Relaxed surfaces of Ba2RuMnO6 (R-3m)

Miller indices refer to the conventional cell with roughly a = 5.7 Å, c = 42.5 Å. A slab's termination, or an adsorbate's site, needn't be the most stable one. Unless it was free, the lattice is the bulk crystal's, which may come from another functional.

A (01-12) slab (18 Ba, 9 Mn, 54 O and 9 Ru atoms, net moment 9 μB), relaxed in r2SCAN:
90
Lattice="5.7097 0 0 0 14.5812 0 0 0 30.354" pbc="T T F"
O 2.855 9.948 8.187
Ba 0 10.291 8.214
Ba 0 0.338 9.146
O 2.855 0.439 9.082
Ba 2.855 7.415 9.156
O 1.499 12.259 9.186
O 4.211 12.259 9.186
O 0 7.821 9.278
O 1.253 5.197 9.447
O 4.457 5.197 9.447
Mn 0 3.813 9.831
Ru 2.855 10.956 9.787
Ru 2.855 13.377 10.206
O 1.356 2.563 10.253
O 4.354 2.563 10.253
Mn 0 6.169 10.39
O 1.378 9.837 10.522
O 4.332 9.837 10.522
Ru 2.855 1.434 10.775
Mn 0 8.604 11.016
O 1.566 14.545 11.237
O 4.143 14.545 11.237
O 1.272 7.257 11.37
O 4.438 7.257 11.37
O 2.855 11.934 11.57
Ba 2.855 4.747 11.686
O 0 4.814 11.663
Ba 0 11.971 11.788
O 2.855 2.102 12.7
Ba 0 2.139 12.761
O 0 9.136 12.841
Ba 2.855 9.171 12.836
Ba 0 6.464 13.824
Ba 2.855 13.874 13.759
O 0 13.93 13.901
O 2.855 6.607 14.097
O 1.603 4.048 14.176
O 4.107 4.048 14.176
O 1.337 11.22 14.173
O 4.373 11.22 14.173
Mn 2.855 2.657 14.55
Ru 0 9.872 14.69
O 1.466 1.47 15.052
O 4.244 1.47 15.052
Mn 2.855 5.049 15.178
Ru 0 12.349 15.179
O 1.464 8.641 15.307
O 4.245 8.641 15.307
Ru 0 0.244 15.669
Mn 2.855 7.474 15.813
O 1.608 6.06 16.181
O 4.102 6.06 16.181
O 1.338 13.476 16.187
O 4.372 13.476 16.187
O 2.855 3.499 16.267
Ba 0 3.657 16.536
O 0 10.769 16.457
Ba 2.855 10.83 16.598
Ba 2.855 0.933 17.519
O 0 0.979 17.519
Ba 0 7.949 17.594
O 2.855 8.009 17.659
Ba 0 12.729 18.567
O 0 5.291 18.699
Ba 2.855 5.369 18.675
O 2.855 12.762 18.788
O 1.281 2.851 18.99
O 4.429 2.851 18.99
O 1.567 10.15 19.119
O 4.142 10.15 19.119
Mn 0 1.521 19.346
Ru 2.855 8.681 19.582
O 1.375 0.274 19.835
O 4.334 0.274 19.835
Mn 0 3.915 19.969
O 1.361 7.547 20.103
O 4.349 7.547 20.103
Ru 2.855 11.318 20.151
Mn 0 6.322 20.552
Ru 2.855 13.74 20.57
O 1.239 4.914 20.909
O 4.471 4.914 20.909
O 0 2.285 21.087
Ba 2.855 2.703 21.207
Ba 0 9.789 21.208
O 1.5 12.435 21.173
O 4.21 12.435 21.173
O 2.855 9.676 21.274
Ba 0 14.393 22.145
O 2.855 0.168 22.17

A (11-20) slab (24 Ba, 12 Mn, 72 O and 12 Ru atoms, net moment 8 μB), relaxed in r2SCAN:
120
Lattice="9.8895 0 0 3.2965 14.2037 0 0 0 27.2808" pbc="T T F"
O 9.006 12.814 7.958
O 4.213 1.272 8.098
O 2.453 5.856 8.236
O 10.821 8.355 8.242
O 5.803 3.821 8.27
O 7.411 10.377 8.26
O 6.63 12.878 9.209
O 6.428 1.245 9.341
Ru 4.953 2.592 9.342
Ba 8.47 8.199 9.347
Ru 8.219 11.659 9.272
Ru 8.219 14.101 9.259
Ba 8.16 3.828 9.428
Mn 1.741 4.656 9.443
O 10.123 5.818 9.38
Ba 4.767 6.049 9.367
Mn 1.675 7.094 9.372
O 3.112 8.405 9.423
Mn 11.483 9.582 9.449
Ba 11.295 13.097 9.419
Ba 1.868 1.106 9.451
O 3.252 3.522 9.456
Ba 5.042 10.519 9.457
O 9.921 10.668 9.475
O 10.685 3.461 10.581
O 4.151 1.162 10.656
O 9.117 1.227 10.664
O 7.357 6.078 10.653
O 12.367 10.739 10.654
O 9.013 12.989 10.671
O 2.465 5.969 10.783
O 10.764 8.219 10.776
O 4.071 12.931 10.759
O 5.742 3.478 10.95
O 5.897 8.417 10.863
O 7.363 10.754 10.955
Mn 6.635 7.086 12.044
O 1.532 1.236 12.146
Ru 9.865 2.508 12.073
O 8.226 3.565 12.101
O 5.172 5.896 12.113
O 8.042 8.39 12.147
O 11.607 12.941 12.148
Ru 13.172 14.186 12.109
Ba 6.527 1.121 12.2
Mn 6.574 4.588 12.216
Ba 9.955 6.118 12.226
Ba 3.272 8.127 12.243
Mn 6.595 9.6 12.208
Ba 9.846 10.528 12.241
O 4.937 10.605 12.191
Ru 3.28 11.674 12.159
Ba 3.321 3.677 12.272
Ba 6.613 13.056 12.25
O 7.392 5.914 13.315
O 0.837 3.596 13.412
O 5.872 8.283 13.37
O 9.131 1.259 13.455
O 4.04 12.908 13.514
O 12.305 10.578 13.576
O 7.36 10.578 13.705
O 4.187 1.259 13.826
O 8.984 12.908 13.767
O 5.782 3.596 13.868
O 10.817 8.283 13.91
O 2.447 5.914 13.966
Ba 8.266 3.677 15.009
Ba 8.216 8.127 15.038
Ba 4.901 10.528 15.04
Ba 11.558 13.056 15.031
Ba 1.583 1.121 15.081
O 6.477 1.236 15.135
Mn 1.629 4.588 15.065
Ba 5.01 6.118 15.055
O 3.097 8.39 15.133
Mn 11.539 9.6 15.073
O 9.882 10.605 15.089
Ru 8.225 11.674 15.122
O 6.662 12.941 15.133
Ru 4.92 2.508 15.208
O 3.281 3.565 15.18
O 10.116 5.896 15.168
Mn 1.691 7.086 15.237
Ru 8.227 14.186 15.172
O 10.687 3.478 16.331
O 12.308 10.754 16.326
O 10.841 8.417 16.418
O 7.41 5.969 16.498
O 5.819 8.219 16.505
O 9.015 12.931 16.522
O 4.172 1.227 16.617
O 9.096 1.162 16.625
O 2.412 6.078 16.627
O 7.422 10.739 16.627
O 4.068 12.989 16.61
O 5.74 3.461 16.7
Ba 6.813 1.106 17.83
O 8.197 3.522 17.825
Mn 6.685 4.656 17.838
Mn 6.538 9.582 17.832
Ba 9.987 10.519 17.824
O 4.976 10.668 17.805
O 1.483 1.245 17.939
Ru 9.898 2.592 17.938
Ba 3.215 3.828 17.853
O 5.178 5.818 17.901
Ba 9.712 6.049 17.914
Mn 6.62 7.094 17.909
Ba 3.525 8.199 17.934
O 8.056 8.405 17.858
Ba 6.35 13.097 17.861
Ru 3.274 11.659 18.009
Ru 3.274 14.101 18.022
O 11.575 12.878 18.072
O 10.748 3.821 19.011
O 7.397 5.856 19.045
O 5.876 8.355 19.038
O 2.466 10.377 19.021
O 9.158 1.272 19.183
O 4.062 12.814 19.323

A (10-14) slab (18 Ba, 9 Mn, 54 O and 9 Ru atoms, net moment 9 μB), relaxed in r2SCAN:
90
Lattice="5.7097 0 0 0 15.6593 0 0 0 29.3535" pbc="T T F"
Ba 2.855 0.807 8.247
O 1.434 3.074 8.194
O 4.276 3.074 8.194
O 0 0.668 8.286
O 0 8.407 8.291
Ba 2.855 7.743 8.514
Ru 0 2.476 9.129
Mn 0 10.064 9.199
O 0 11.73 9.9
O 1.406 14.187 9.966
O 4.303 14.187 9.966
O 1.271 6.389 10.078
O 4.438 6.389 10.078
Mn 0 7.77 10.137
Ru 0 15.565 10.136
Ba 2.855 4.017 10.262
O 1.359 9.183 10.264
O 4.351 9.183 10.264
Ba 2.855 11.718 10.29
O 1.311 1.366 10.402
O 4.399 1.366 10.402
O 0 3.918 10.532
Ru 0 13.353 11.101
Mn 0 5.597 11.334
O 0 7.423 11.975
O 0 15.059 12.076
Ba 2.855 15.335 12.078
Ba 2.855 7.563 12.237
O 1.454 12.572 12.337
O 4.256 12.572 12.337
O 1.401 5.167 12.529
O 4.308 5.167 12.529
Ba 0 2.382 12.735
Ba 0 10.146 12.732
O 2.855 2.705 12.753
O 2.855 10.328 12.839
Mn 2.855 12.132 13.538
Ru 2.855 4.421 13.709
O 1.522 0.576 14.475
O 4.188 0.576 14.475
O 2.855 13.746 14.485
O 1.593 8.492 14.583
O 4.116 8.492 14.583
Ba 0 13.721 14.567
Ru 2.855 2.079 14.681
Mn 2.855 9.899 14.679
Ba 0 6.087 14.798
O 1.599 11.316 14.767
O 4.111 11.316 14.767
O 1.521 3.581 14.887
O 4.188 3.581 14.887
O 2.855 6.067 14.879
Ru 2.855 15.396 15.653
Mn 2.855 7.699 15.81
O 2.855 9.489 16.518
O 2.855 1.451 16.609
Ba 0 1.777 16.627
Ba 0 9.673 16.602
O 1.401 14.65 16.832
O 4.309 14.65 16.832
O 1.456 7.249 17.021
O 4.254 7.249 17.021
Ba 2.855 12.254 17.118
Ba 2.855 4.489 17.28
O 0 4.758 17.287
O 0 12.392 17.389
Mn 0 14.224 18.02
Ru 0 6.468 18.256
O 0 0.237 18.836
O 1.311 2.793 18.957
O 4.399 2.793 18.957
Ba 2.855 0.13 19.103
Ba 2.855 8.08 19.073
O 1.379 10.637 19.083
O 4.331 10.637 19.083
Ru 0 4.253 19.224
Mn 0 12.012 19.229
O 1.264 13.415 19.279
O 4.446 13.415 19.279
O 1.404 5.63 19.398
O 4.305 5.63 19.398
O 0 8.105 19.463
Mn 0 9.785 20.105
Ru 0 1.683 20.229
Ba 2.855 12.09 20.839
Ba 2.855 3.353 21.11
O 0 3.494 21.072
O 0 11.407 21.073
O 1.434 1.087 21.166
O 4.276 1.087 21.166

A (01-18) slab (18 Ba, 9 Mn, 54 O and 9 Ru atoms, net moment 9 μB), relaxed in r2SCAN with the first 34 atoms held:
90
Lattice="5.7097 0 0 0 19.3808 0 0 0 26.7624" pbc="T T F"
O 1.52 8.051 11.524
O 4.19 8.051 11.524
O 1.599 17.772 11.615
O 4.111 17.772 11.615
Ba 0 0.703 12.501
Ba 0 10.459 12.562
O 2.855 0.666 12.745
O 2.855 10.491 12.736
O 0 3.603 12.897
Ba 2.855 3.565 12.909
Ru 2.855 8.484 12.978
Ba 2.855 13.394 13.037
Mn 2.855 18.168 12.972
O 0 13.361 13.056
O 2.855 6.478 13.218
O 2.855 16.292 13.209
Ba 0 6.518 13.401
Ba 0 16.267 13.456
O 1.604 18.573 14.332
O 4.106 18.573 14.332
O 1.519 8.916 14.431
O 4.191 8.916 14.431
Mn 2.855 0.62 14.673
O 1.457 1.886 14.747
O 4.252 1.886 14.747
Ru 2.855 10.338 14.698
O 1.397 11.715 14.829
O 4.313 11.715 14.829
Ru 0 3.267 14.881
Mn 0 12.996 14.917
O 1.335 4.687 15.148
O 4.375 4.687 15.148
O 1.256 14.408 15.238
O 4.453 14.408 15.238
O 1.701 11.638 8.076
O 1.676 1.891 8.228
Ba 2.873 4.102 8.995
O 0.077 3.993 9.092
O 0.131 13.838 9.091
Ba 2.904 13.886 9.08
Ru 0.273 11.694 9.213
Mn 0.326 2.023 9.315
O 2.864 6.913 9.302
O 5.633 9.854 9.348
O 2.881 16.65 9.442
Ba 0.017 7.106 9.519
O 5.704 0.278 9.56
Ba 0.032 16.857 9.651
Ba 2.932 0.207 9.884
Ba 2.931 9.938 9.911
O 4.473 2.53 10.601
O 4.408 12.131 10.587
O 1.284 2.52 10.766
O 1.321 12.199 10.751
Mn 5.676 3.939 10.978
Ru 5.696 13.65 11.026
O 1.392 5.236 11.103
O 4.334 5.242 11.094
Ru 2.849 6.621 11.217
O 1.475 15.081 11.2
O 4.267 15.064 11.184
Mn 2.85 16.342 11.25
Ba 2.859 16.564 16.024
Ba 2.857 7.031 16.115
O 0.02 16.699 16.144
Ba 5.695 0.069 16.325
O 0.003 7.137 16.31
O 2.723 0.353 16.633
Ru 5.698 5.093 16.635
O 3.007 9.969 16.639
Mn 5.703 14.848 16.59
Ba 0.04 10.166 16.679
O 5.699 3.071 16.844
O 5.698 12.932 16.82
Ba 2.839 3.284 17.21
Ba 2.77 13.056 17.361
O 1.226 15.345 17.926
O 4.449 15.327 17.912
O 1.27 5.557 18
O 4.353 5.569 17.953
Ru 5.67 7.096 18.21
O 4.282 18.08 18.171
Mn 5.667 16.682 18.279
Mn 2.743 9.473 18.406
O 4.286 8.37 18.479
Ru 2.779 19.109 18.491
O 1.377 8.265 18.596
O 1.286 18.097 18.598
O 2.015 10.967 18.792
O 2.956 1.263 19.249
